Relaxed structures from a DFT study of an O vacancy holding one H in amorphous In-Ga-Zn oxide (In:Ga:Zn = 4:2:3)

They can include metastable forms and reference structures, such as a clean host or a free molecule. Learned potentials proposed many of the starting structures, and made any amorphous part.

A periodic cell (Ga16HIn32O95Zn24, charge -1), relaxed in HSE06:
168
Lattice="13.0345 0 0 0 13.0345 0 0 0 13.0345" pbc="T T T"
In 12.725 6.382 0.193
O 10.776 7.561 0.323
In 8.267 4.032 0.404
O 13.03 4.372 0.585
O 0.082 1.207 0.664
O 7.676 8.435 0.716
O 5.696 0.374 0.812
Zn 9.019 6.952 0.864
O 8.086 11.53 0.871
O 6.247 3.446 1.005
In 3.696 6.185 1.158
Zn 1.637 8.669 1.342
O 8.36 1.515 1.448
In 11.899 12.642 1.363
Zn 11.307 9.018 1.513
O 4.695 10.114 1.526
Ga 6.562 1.72 1.633
O 3.02 0.683 1.66
O 12.245 10.656 1.72
In 6.13 11.58 1.705
O 12.932 7.743 1.798
Ga 1.317 1.113 2.008
O 11.199 2.968 2.027
O 8.695 5.351 2.06
O 1.911 10.345 2.156
O 3.445 4.477 2.388
O 2.447 7.297 2.526
Zn 5.233 3.974 2.62
Zn 7.791 8.989 2.579
Zn 9.158 11.386 2.628
Zn 12.775 3.744 2.719
O 9.806 9.458 2.72
In 9.787 1.844 2.958
O 0.373 12.831 3.004
O 10.404 12.834 2.987
Zn 3.529 10.73 3.054
Ga 0.516 10.966 3.105
O 1.195 2.499 3.193
Zn 4.118 0.794 3.303
O 5.708 1.984 3.266
O 7.374 10.801 3.291
O 4.935 12.044 3.48
Ga 7.78 5.651 3.601
In 0.25 7.004 3.708
O 7.339 7.499 3.661
O 0.524 5.003 4.034
O 6.247 4.754 4.079
Ga 3.207 7.646 4.141
In 2.525 4.069 4.197
O 8.555 2.997 4.288
H 4.335 8.725 4.283
O 12.711 10.121 4.527
In 10.76 9.351 4.571
O 11.476 7.372 4.674
O 2.401 10.913 4.725
Zn 1.022 1.282 4.803
O 10.953 1.883 4.804
Zn 6.214 11.248 4.758
O 3.014 0.915 4.884
O 3.392 6.038 5.038
O 1.545 7.895 5.041
In 6.538 2.666 5.084
O 8.536 5.849 5.3
O 9.999 11.166 5.321
In 11.182 12.89 5.272
Ga 9.983 3.316 5.436
O 4.236 3.412 5.409
Ga 7.606 7.842 5.453
O 11.116 4.76 5.558
Zn 3.36 12.2 5.722
O 1.435 3.074 5.834
Ga 10.252 6.479 5.772
O 0.078 0.06 5.937
O 9.366 8.379 5.893
In 1.274 9.726 5.926
O 7.046 9.683 5.894
In 5.14 5.337 5.997
O 7.029 0.892 6.155
In 0.005 4.468 6.314
O 6.107 7.247 6.387
O 5.082 11.392 6.356
In 3.181 2.078 6.732
O 6.557 3.917 6.788
Zn 2.572 6.794 6.796
In 8.72 10.583 6.812
In 5.232 9.191 6.86
O 3.14 8.759 7.016
O 10.395 0.186 7.23
O 9.332 3.241 7.166
Zn 8.115 5.102 7.307
O 0.977 5.918 7.411
O 2.887 13.026 7.46
In 8.578 1.154 7.57
O 9.705 6.287 7.572
O 0.497 10.519 7.643
In 5.763 12.887 7.665
O 4.006 5.734 7.804
In 0.964 12.533 7.753
O 4.916 1.791 7.97
O 7.872 12.097 8.106
O 12.256 3.885 8.247
Ga 9.974 7.868 8.505
O 11.811 7.879 8.535
O 9.306 9.618 8.499
O 2.3 2.709 8.587
Ga 6.129 3.264 8.551
Ga 10.509 3.605 8.609
Zn 2.838 4.567 8.814
Ga 11.233 0.376 8.873
O 5.195 9.487 8.887
O 6.98 5.093 8.966
O 13.018 0.68 9.127
O 7.372 1.964 9.088
In 3.085 9.016 9.107
Zn 12.89 9.406 9.083
O 10.282 1.857 9.33
In 0.139 6.386 9.319
Zn 0.51 2.896 9.376
O 5.196 12.389 9.597
Zn 3.771 1.907 9.74
O 4.723 3.822 9.712
In 5.168 6.023 9.732
O 1.28 8.129 9.717
O 2.393 10.794 9.928
In 8.824 11.229 9.927
O 10.76 11.976 9.875
O 9.606 4.308 9.974
O 1.448 4.886 10.153
O 3.742 7.401 10.163
O 9.501 7.42 10.223
Ga 6.119 9.121 10.421
Ga 3.588 12.073 10.408
In 8.254 5.779 10.521
O 6.675 7.362 10.54
Zn 6.461 0.378 10.667
In 8.801 2.378 10.746
O 2.645 0.61 10.828
O 12.385 9.793 10.944
O 7.308 10.388 10.965
O 8.278 0.257 11.143
O 12.32 6.66 11.249
Zn 0.708 0.679 11.257
O 5.13 1.56 11.316
O 0.182 2.592 11.329
Zn 2.316 7.392 11.398
In 10.954 8.289 11.354
Zn 1.166 10.435 11.528
O 7.346 3.579 11.57
Ga 11.423 11.437 11.556
O 9.966 10.17 11.785
In 5.271 3.57 11.935
O 4.976 5.585 11.868
O 0.142 12.031 11.944
O 5.188 8.991 12.022
In 1.622 4.102 12.117
O 3.914 11.734 12.218
O 9.845 2.944 12.521
O 3.268 2.995 12.575
O 8.002 5.965 12.576
O 2.295 9.162 12.571
Zn 8.221 9.986 12.676
In 3.798 0.836 12.783
O 1.901 6.177 12.85
In 6.088 7.166 12.773
O 10.696 12.777 12.763
Ga 3.966 10.02 12.889
Zn 8.807 0.095 13.023
In 11.801 2.731 13.011

A periodic cell (Ga16HIn32O95Zn24, charge +1), relaxed in r2SCAN:
168
Lattice="13.0345 0 0 0 13.0345 0 0 0 13.0345" pbc="T T T"
Zn 8.772 0.053 0.007
In 12.518 6.459 0.036
O 5.024 5.747 0.136
O 10.688 7.66 0.209
O 12.862 4.447 0.299
In 8.222 4.146 0.403
O 0.16 1.285 0.567
O 5.724 0.264 0.837
O 7.649 8.473 0.817
O 8.1 11.492 0.943
O 6.311 3.349 1.037
In 3.109 5.507 0.982
Zn 9.046 7.018 0.955
Zn 1.656 8.443 1.234
In 11.944 12.638 1.232
O 12.296 10.595 1.415
O 8.364 1.315 1.523
Zn 11.285 9.001 1.485
O 4.698 10.014 1.49
O 3.06 0.82 1.654
Ga 6.592 1.622 1.674
O 12.842 7.697 1.767
In 6.108 11.483 1.779
Ga 1.325 1.138 1.996
O 11.187 2.914 2.069
O 8.678 5.421 2.073
O 2.407 6.981 2.402
O 3.453 4.132 2.467
O 1.942 9.92 2.5
Zn 5.288 3.896 2.626
Zn 7.771 9.001 2.687
O 9.796 9.398 2.711
Zn 9.181 11.364 2.673
Ga 0.447 10.827 2.831
O 0.456 12.691 2.787
In 9.781 1.718 2.969
O 10.52 12.738 2.96
Zn 12.555 3.527 3.158
Zn 4.122 0.646 3.316
O 5.715 1.854 3.299
O 1.108 2.384 3.307
Zn 3.727 10.098 3.25
O 7.386 10.814 3.373
Ga 7.796 5.669 3.645
In 0.306 6.885 3.609
O 4.794 11.818 3.56
O 7.403 7.52 3.797
Ga 3.339 7.683 3.918
O 6.266 4.732 4.058
O 0.533 4.894 4.117
O 8.545 2.85 4.31
In 2.535 3.984 4.28
O 12.529 10.25 4.35
In 10.663 9.228 4.597
O 11.529 7.309 4.683
O 11.05 1.812 4.781
Zn 6.223 11.221 4.833
O 3.045 0.861 4.918
Zn 1.062 1.199 4.888
O 3.422 6.037 4.905
O 1.519 7.871 4.982
In 6.505 2.606 5.117
O 9.925 11.093 5.215
In 11.251 12.75 5.188
O 8.598 5.758 5.314
O 2.599 10.611 5.296
Ga 9.988 3.193 5.422
O 11.157 4.618 5.418
O 4.25 3.359 5.454
Ga 7.678 7.844 5.599
Ga 10.345 6.327 5.774
In 0.82 9.612 5.804
H 3.08 9.943 5.848
Zn 3.499 12.246 5.762
O 1.441 2.973 5.934
In 5.152 5.336 5.91
O 0.16 12.903 5.881
O 7.173 9.686 5.988
O 9.466 8.203 6.122
O 6.952 0.884 6.267
In 0.01 4.418 6.31
O 6.205 7.196 6.542
O 5.161 11.406 6.454
Zn 2.56 6.883 6.571
O 6.538 3.904 6.792
In 3.196 2.103 6.851
In 5.351 9.189 6.938
In 8.761 10.874 6.885
O 3.284 8.718 6.999
O 10.276 0.016 7.132
O 9.322 3.22 7.142
Zn 8.148 5.059 7.216
O 1.069 5.861 7.366
O 2.969 0.034 7.549
O 9.887 6.06 7.595
O 0.325 10.473 7.567
In 8.544 1.2 7.654
O 3.951 5.715 7.66
In 1.065 12.383 7.758
In 5.693 12.964 7.788
O 4.867 1.942 8.174
O 12.26 3.891 8.249
Ga 9.911 7.92 8.227
O 11.768 7.974 8.243
O 7.79 12.207 8.247
O 9.306 9.731 8.476
Ga 6.122 3.378 8.629
Ga 10.486 3.661 8.584
Zn 2.526 4.778 8.589
Ga 11.181 0.326 8.747
O 2.267 2.851 8.719
O 12.971 0.642 8.914
O 7.04 5.167 8.866
O 5.149 9.577 8.952
In 12.973 6.467 9.138
In 3.029 9.067 9.069
Zn 12.769 9.447 9.059
O 10.206 1.825 9.213
O 7.315 2.042 9.196
Zn 0.39 2.568 9.185
In 5.179 6.169 9.334
O 1.21 8.185 9.588
O 5.134 12.544 9.736
O 2.256 10.931 9.776
Zn 3.724 2.147 9.905
O 4.806 4.1 9.902
O 10.695 12.022 9.858
O 9.655 4.277 10.042
O 9.383 7.498 9.975
In 8.739 11.266 9.993
O 1.464 5.322 10.115
O 3.752 7.401 10.123
Ga 3.467 12.159 10.378
In 8.284 5.791 10.463
O 6.564 7.296 10.545
Ga 6.045 9.122 10.458
Zn 6.375 0.636 10.725
In 8.784 2.418 10.781
O 12.306 9.836 10.89
O 2.621 0.732 10.971
O 7.268 10.323 11.041
O 12.107 6.731 11.056
Zn 2.141 7.169 11.097
O 8.18 0.326 11.207
O 0.048 2.564 11.166
In 10.77 8.373 11.21
Zn 0.72 0.75 11.539
O 5.025 1.809 11.5
O 7.297 3.807 11.531
Zn 1.092 10.419 11.518
Ga 11.389 11.491 11.509
In 1.307 4.165 11.811
O 9.895 10.261 11.768
O 0.112 12.043 11.966
In 5.234 3.86 12.058
O 5.13 8.934 12.056
O 3.832 11.682 12.166
O 8.114 6.102 12.543
O 9.725 2.92 12.611
O 3.138 3.765 12.634
O 2.217 9.233 12.563
In 6.27 7.292 12.726
Zn 8.209 10.009 12.737
O 10.678 12.887 12.695
In 3.894 0.671 12.836
O 1.643 6.379 12.758
Ga 3.892 9.985 12.888
In 11.712 2.746 13.032

A periodic cell (Ga16HIn32O95Zn24, charge +1), relaxed in HSE06:
168
Lattice="13.0345 0 0 0 13.0345 0 0 0 13.0345" pbc="T T T"
Zn 8.763 0.054 0.007
In 11.706 2.774 0.008
O 5.034 5.745 0.128
In 12.55 6.465 0.054
O 10.716 7.644 0.221
O 12.86 4.456 0.281
In 8.209 4.141 0.393
O 0.114 1.287 0.574
O 7.663 8.456 0.789
O 5.712 0.272 0.883
Zn 9.054 6.997 0.926
O 8.078 11.485 0.927
O 6.313 3.346 1.047
In 3.129 5.518 0.988
In 11.924 12.633 1.244
Zn 1.68 8.455 1.27
O 12.29 10.6 1.423
O 8.361 1.311 1.543
Zn 11.298 8.992 1.5
O 4.72 10.013 1.483
O 3.041 0.836 1.634
Ga 6.596 1.63 1.694
O 12.86 7.685 1.785
In 6.106 11.484 1.779
Ga 1.308 1.145 1.978
O 11.175 2.946 2.07
O 8.66 5.407 2.057
O 2.43 6.982 2.411
O 3.448 4.158 2.483
O 1.944 9.94 2.523
Zn 5.278 3.882 2.639
Zn 7.775 9.001 2.66
O 9.797 9.42 2.704
Zn 9.168 11.38 2.651
Ga 0.445 10.837 2.829
O 0.45 12.695 2.761
In 9.778 1.752 2.966
O 10.499 12.766 2.97
Zn 12.555 3.528 3.166
Zn 3.74 10.097 3.243
Zn 4.114 0.648 3.304
O 5.718 1.862 3.317
O 1.105 2.393 3.286
O 7.382 10.815 3.361
O 4.794 11.822 3.548
Ga 7.781 5.665 3.626
In 0.3 6.894 3.635
O 7.383 7.512 3.758
Ga 3.345 7.682 3.934
O 6.26 4.731 4.065
O 0.525 4.907 4.128
O 8.546 2.86 4.32
In 2.526 4.008 4.286
O 12.539 10.222 4.336
In 10.661 9.255 4.579
O 11.523 7.332 4.674
O 11.039 1.855 4.768
Zn 6.199 11.218 4.818
O 3.047 0.859 4.916
Zn 1.075 1.213 4.868
O 3.415 6.039 4.923
O 1.504 7.869 5.006
In 6.514 2.618 5.122
In 11.2 12.806 5.195
O 8.597 5.762 5.286
O 2.595 10.613 5.341
O 9.946 11.11 5.258
Ga 9.982 3.228 5.429
O 4.229 3.371 5.46
O 11.151 4.651 5.46
Ga 7.661 7.838 5.552
Ga 10.323 6.369 5.755
In 0.82 9.622 5.791
Zn 3.494 12.252 5.788
O 0.118 12.921 5.823
O 1.435 2.985 5.923
In 5.14 5.332 5.914
H 3.072 9.946 5.888
O 9.437 8.242 6.036
O 7.132 9.679 5.96
O 6.965 0.91 6.277
In 0.001 4.415 6.327
O 6.203 7.191 6.505
O 5.167 11.426 6.465
Zn 2.551 6.879 6.584
In 3.189 2.105 6.842
O 6.525 3.911 6.791
In 5.342 9.167 6.926
In 8.722 10.806 6.855
O 3.294 8.71 7.017
O 10.292 0.094 7.134
O 9.324 3.226 7.152
Zn 8.137 5.073 7.21
O 1.057 5.848 7.386
O 2.898 0.054 7.536
O 9.83 6.137 7.567
O 0.344 10.487 7.554
In 8.547 1.202 7.653
O 3.959 5.714 7.674
In 0.999 12.425 7.677
In 5.729 12.968 7.782
O 4.863 1.925 8.155
O 12.246 3.847 8.239
O 7.823 12.179 8.217
Ga 9.921 7.909 8.274
O 11.773 7.968 8.285
O 9.282 9.692 8.449
Ga 6.117 3.367 8.62
Ga 10.486 3.612 8.602
Zn 2.527 4.771 8.597
O 2.274 2.845 8.711
Ga 11.163 0.33 8.766
O 12.95 0.639 8.898
O 7.037 5.162 8.871
O 5.181 9.531 8.936
In 3.065 9.044 9.082
Zn 12.806 9.451 9.053
O 10.188 1.815 9.248
O 7.313 2.035 9.18
Zn 0.398 2.559 9.193
In 13.004 6.489 9.161
In 5.183 6.145 9.347
O 1.239 8.178 9.582
O 5.132 12.555 9.712
O 2.319 10.863 9.843
Zn 3.723 2.112 9.892
O 4.816 4.084 9.902
O 10.684 12.008 9.855
O 9.638 4.273 10.028
O 9.411 7.487 10.019
In 8.76 11.214 9.955
O 1.466 5.313 10.127
O 3.772 7.382 10.135
Ga 6.066 9.103 10.45
Ga 3.487 12.138 10.391
In 8.289 5.79 10.454
O 6.572 7.28 10.542
Zn 6.367 0.639 10.722
In 8.764 2.424 10.79
O 12.318 9.829 10.885
O 2.63 0.7 10.985
O 7.284 10.316 11.007
O 12.15 6.74 11.079
Zn 2.157 7.153 11.104
O 8.165 0.367 11.225
O 0.073 2.567 11.178
In 10.808 8.358 11.232
O 5.009 1.802 11.513
O 7.28 3.787 11.541
Zn 1.107 10.414 11.524
Ga 11.389 11.474 11.508
Zn 0.723 0.746 11.553
O 9.904 10.231 11.744
In 1.314 4.169 11.822
O 0.106 12.038 11.954
In 5.225 3.849 12.059
O 5.158 8.928 12.05
O 3.896 11.679 12.172
O 8.111 6.08 12.526
O 9.728 2.936 12.607
O 3.142 3.792 12.637
O 2.238 9.243 12.597
In 6.28 7.278 12.714
Zn 8.213 10.008 12.716
O 10.665 12.83 12.713
In 3.907 0.65 12.844
O 1.659 6.371 12.77
Ga 3.918 9.977 12.882

A periodic cell (Ga16HIn32O95Zn24, charge +1), relaxed in r2SCAN:
168
Lattice="13.0345 0 0 0 13.0345 0 0 0 13.0345" pbc="T T T"
Zn 8.828 0.049 0.007
O 5.067 5.732 0.047
In 12.542 6.385 0.149
O 10.747 7.657 0.321
In 8.22 4.142 0.377
O 12.896 4.358 0.533
O 0.173 1.225 0.58
O 5.784 0.27 0.757
O 7.689 8.479 0.787
O 8.14 11.473 0.904
O 6.332 3.32 1.004
In 3.19 5.528 0.954
Zn 9.06 7.009 0.99
Zn 1.672 8.53 1.335
In 12.062 12.543 1.315
Zn 11.403 9.046 1.534
O 4.847 9.904 1.51
O 3.109 0.872 1.631
O 8.389 1.264 1.59
Ga 6.617 1.602 1.661
O 12.451 10.584 1.737
In 6.153 11.492 1.728
O 12.944 7.668 1.803
Ga 1.373 1.172 1.974
O 11.19 2.915 2.021
O 8.695 5.366 2.079
O 2.092 10.168 2.186
O 2.655 7.091 2.275
O 3.459 4.158 2.453
Zn 5.28 3.862 2.575
Zn 7.879 9.12 2.624
Zn 12.744 3.745 2.678
O 9.84 9.448 2.706
Zn 9.223 11.446 2.658
O 0.543 12.804 2.928
In 9.837 1.746 2.964
O 10.584 12.765 2.994
O 1.132 2.488 3.211
Zn 3.711 10.216 3.237
Ga 0.763 10.941 3.174
Zn 4.112 0.657 3.312
O 5.726 1.848 3.275
O 7.445 10.912 3.366
O 4.861 11.881 3.456
H 6.064 7.884 3.634
Ga 8.01 4.99 3.716
In 0.222 6.956 3.718
O 7.025 7.731 3.682
Ga 3.365 7.678 3.921
O 6.23 4.667 4.048
O 0.491 4.951 4.02
O 8.571 3.211 4.216
In 2.497 4.004 4.246
O 12.699 10.203 4.548
In 10.778 9.373 4.584
O 11.48 7.389 4.697
O 2.288 10.933 4.686
Zn 1.027 1.234 4.767
O 10.822 1.799 4.844
O 1.623 7.914 4.848
Zn 6.197 11.273 4.782
O 3.018 0.913 4.885
O 3.379 6.003 4.894
In 6.319 2.576 5.159
O 8.47 5.971 5.216
O 9.905 11.159 5.262
In 11.212 12.787 5.265
O 4.234 3.346 5.452
Ga 9.988 3.284 5.466
O 11.048 4.77 5.487
Ga 7.572 7.815 5.505
Zn 3.307 12.182 5.678
Ga 10.235 6.509 5.757
O 0.088 0.075 5.94
O 1.419 3.047 5.883
In 5.109 5.332 5.888
O 9.333 8.371 5.877
In 1.241 9.657 5.92
O 6.989 9.67 5.911
O 6.956 0.874 6.208
In 12.988 4.467 6.256
O 5.023 11.416 6.362
O 6.08 7.2 6.46
Zn 2.466 6.781 6.575
In 5.102 9.195 6.736
In 3.134 2.069 6.798
O 6.524 3.927 6.779
In 8.639 10.666 6.8
O 3.027 8.74 7.006
O 10.334 0.093 7.212
O 9.259 3.246 7.157
Zn 8.117 5.087 7.228
O 0.804 6.064 7.241
O 9.687 6.278 7.548
O 2.926 13.018 7.482
In 8.534 1.138 7.633
O 0.458 10.507 7.634
O 3.892 5.718 7.651
In 5.649 12.904 7.722
In 0.977 12.499 7.751
O 4.877 1.885 8.091
O 12.202 3.771 8.134
O 7.77 12.137 8.164
Ga 9.877 7.92 8.44
O 11.713 7.981 8.521
O 9.209 9.666 8.476
Ga 6.097 3.35 8.595
Ga 10.474 3.563 8.596
O 2.323 2.715 8.694
Ga 11.212 0.355 8.828
O 5.138 9.334 8.833
Zn 2.842 4.619 8.878
O 7.027 5.152 8.872
O 12.996 0.688 9.08
In 3.027 8.938 9.109
Zn 12.835 9.472 9.095
O 7.299 2.017 9.164
Zn 0.439 2.752 9.244
In 5.232 6.246 9.25
In 0.01 6.438 9.209
O 10.168 1.802 9.273
O 1.198 8.138 9.72
O 5.119 12.488 9.702
Zn 3.732 1.907 9.824
O 4.747 4.127 9.807
O 2.347 10.763 9.93
In 8.772 11.25 9.944
O 10.731 11.996 9.885
O 9.646 4.279 10.009
O 1.267 4.903 9.95
O 3.653 7.196 10.129
O 9.375 7.486 10.163
Ga 6.075 9.131 10.387
In 8.268 5.76 10.491
O 6.589 7.305 10.519
Ga 3.512 12.035 10.459
Zn 6.388 0.551 10.703
In 8.736 2.414 10.766
O 2.631 0.616 10.984
O 12.356 9.807 10.962
O 7.257 10.355 10.989
O 8.196 0.308 11.204
O 0.026 2.559 11.242
O 12.153 6.615 11.168
Zn 2.2 7.43 11.346
In 10.877 8.31 11.291
O 5.03 1.779 11.409
Zn 0.699 0.704 11.469
O 7.276 3.834 11.487
Zn 1.134 10.398 11.578
Ga 11.406 11.457 11.55
O 9.918 10.215 11.736
In 1.311 4.158 11.883
In 5.21 3.844 11.973
O 5.105 8.913 11.965
O 0.137 12.003 12.025
O 3.906 11.644 12.254
O 9.698 2.88 12.59
O 3.172 3.719 12.629
O 8.129 6.095 12.573
O 2.279 9.116 12.55
O 1.639 6.21 12.699
In 6.292 7.314 12.701
Zn 8.237 10 12.683
In 3.921 0.679 12.82
O 10.737 12.828 12.785
In 11.698 2.647 13.007
Ga 3.943 9.936 12.955

A periodic cell (Ga16HIn32O95Zn24, charge +1), relaxed in HSE06:
168
Lattice="13.0345 0 0 0 13.0345 0 0 0 13.0345" pbc="T T T"
Zn 8.814 0.043 0.009
O 5.087 5.731 0.037
In 12.577 6.4 0.158
O 10.777 7.647 0.33
In 8.213 4.147 0.37
O 12.905 4.378 0.515
O 0.127 1.22 0.589
O 5.771 0.281 0.807
O 7.702 8.465 0.769
O 8.112 11.46 0.894
O 6.347 3.322 1.024
In 3.22 5.535 0.955
Zn 9.074 6.998 0.968
In 12.037 12.537 1.333
Zn 1.709 8.52 1.353
O 4.848 9.93 1.504
O 3.085 0.876 1.607
O 8.391 1.259 1.611
Zn 11.417 9.036 1.555
Ga 6.627 1.612 1.684
O 12.446 10.591 1.738
In 6.148 11.499 1.741
O 12.971 7.65 1.825
Ga 1.352 1.167 1.962
O 11.193 2.94 2.021
O 8.672 5.363 2.067
O 2.085 10.164 2.203
O 2.736 7.105 2.259
O 3.459 4.178 2.467
Zn 5.276 3.856 2.59
Zn 7.88 9.129 2.603
Zn 9.212 11.456 2.636
Zn 12.75 3.749 2.696
O 9.844 9.464 2.708
O 0.537 12.797 2.912
In 9.845 1.772 2.954
O 10.563 12.783 3.004
O 1.134 2.487 3.199
Zn 3.704 10.231 3.238
Ga 0.75 10.935 3.171
Zn 4.101 0.661 3.291
O 5.726 1.853 3.293
O 7.443 10.92 3.362
O 4.858 11.889 3.462
H 6.048 7.924 3.63
Ga 8.004 4.979 3.707
O 7.003 7.754 3.664
In 0.198 6.966 3.751
Ga 3.377 7.665 3.935
O 0.492 4.966 4.028
O 6.232 4.652 4.066
O 8.592 3.224 4.205
In 2.492 4.011 4.249
O 12.717 10.125 4.522
In 10.774 9.383 4.58
O 11.452 7.394 4.688
O 2.27 10.95 4.701
Zn 1.034 1.225 4.753
O 10.813 1.821 4.832
Zn 6.181 11.264 4.78
O 3.021 0.92 4.878
O 3.382 5.991 4.906
O 1.624 7.892 4.86
In 6.282 2.579 5.181
O 8.465 5.975 5.192
O 9.938 11.156 5.311
In 11.163 12.829 5.275
O 4.219 3.349 5.469
Ga 9.985 3.299 5.467
O 11.055 4.777 5.515
Ga 7.556 7.811 5.476
Ga 10.215 6.514 5.742
Zn 3.309 12.191 5.682
O 9.305 8.388 5.828
O 0.049 0.069 5.899
O 1.414 3.054 5.874
In 5.104 5.334 5.898
In 1.255 9.648 5.905
O 6.965 9.67 5.904
O 6.951 0.9 6.228
In 12.987 4.458 6.281
O 6.076 7.199 6.436
O 5.021 11.426 6.379
Zn 2.466 6.773 6.582
In 5.096 9.184 6.733
In 3.118 2.064 6.797
O 6.508 3.931 6.787
In 8.625 10.62 6.779
O 3.033 8.734 7.011
O 10.322 0.15 7.217
O 9.259 3.247 7.157
Zn 8.107 5.088 7.237
O 0.817 6.035 7.266
O 2.862 0.001 7.464
O 9.659 6.305 7.523
In 8.521 1.144 7.642
O 0.479 10.502 7.617
O 3.905 5.718 7.667
In 0.925 12.505 7.698
In 5.668 12.902 7.72
O 4.867 1.873 8.081
O 12.197 3.741 8.138
O 7.79 12.111 8.143
O 9.228 9.635 8.444
Ga 9.903 7.897 8.456
O 11.733 7.954 8.523
Ga 6.085 3.342 8.593
Ga 10.469 3.549 8.599
O 2.319 2.714 8.693
Ga 11.184 0.361 8.843
O 5.147 9.332 8.822
Zn 2.839 4.608 8.875
O 7.02 5.152 8.881
O 12.969 0.676 9.044
In 3.042 8.938 9.102
Zn 12.848 9.459 9.077
O 7.294 2.02 9.159
In 0.043 6.449 9.23
O 10.155 1.808 9.296
Zn 0.433 2.72 9.25
In 5.228 6.225 9.272
O 1.223 8.142 9.718
O 5.11 12.517 9.686
Zn 3.723 1.882 9.819
O 4.752 4.119 9.811
O 2.383 10.738 9.949
In 8.791 11.178 9.898
O 10.702 11.999 9.89
O 9.631 4.282 9.994
O 1.286 4.923 9.97
O 3.684 7.224 10.137
O 9.404 7.467 10.172
Ga 6.072 9.116 10.378
In 8.269 5.76 10.483
O 6.593 7.297 10.514
Ga 3.521 12.031 10.46
Zn 6.382 0.574 10.695
In 8.73 2.428 10.779
O 12.35 9.8 10.944
O 7.268 10.343 10.948
O 2.636 0.598 11.001
O 8.174 0.379 11.242
O 12.186 6.629 11.184
O 0.052 2.564 11.26
In 10.896 8.295 11.303
O 5.012 1.781 11.428
Zn 2.228 7.442 11.356
Zn 0.706 0.703 11.509
O 7.267 3.827 11.499
Ga 11.397 11.439 11.545
Zn 1.133 10.392 11.564
O 9.915 10.18 11.706
In 1.325 4.175 11.887
In 5.208 3.838 11.976
O 5.14 8.912 11.976
O 0.125 11.995 11.999
O 3.949 11.642 12.243
O 9.715 2.917 12.589
O 3.179 3.756 12.629
O 8.138 6.086 12.555
O 2.297 9.128 12.559
O 1.662 6.221 12.712
In 6.31 7.303 12.693
Zn 8.231 10.003 12.661
In 3.938 0.654 12.826
O 10.715 12.746 12.811
Ga 3.963 9.935 12.945
In 11.707 2.693 13.014
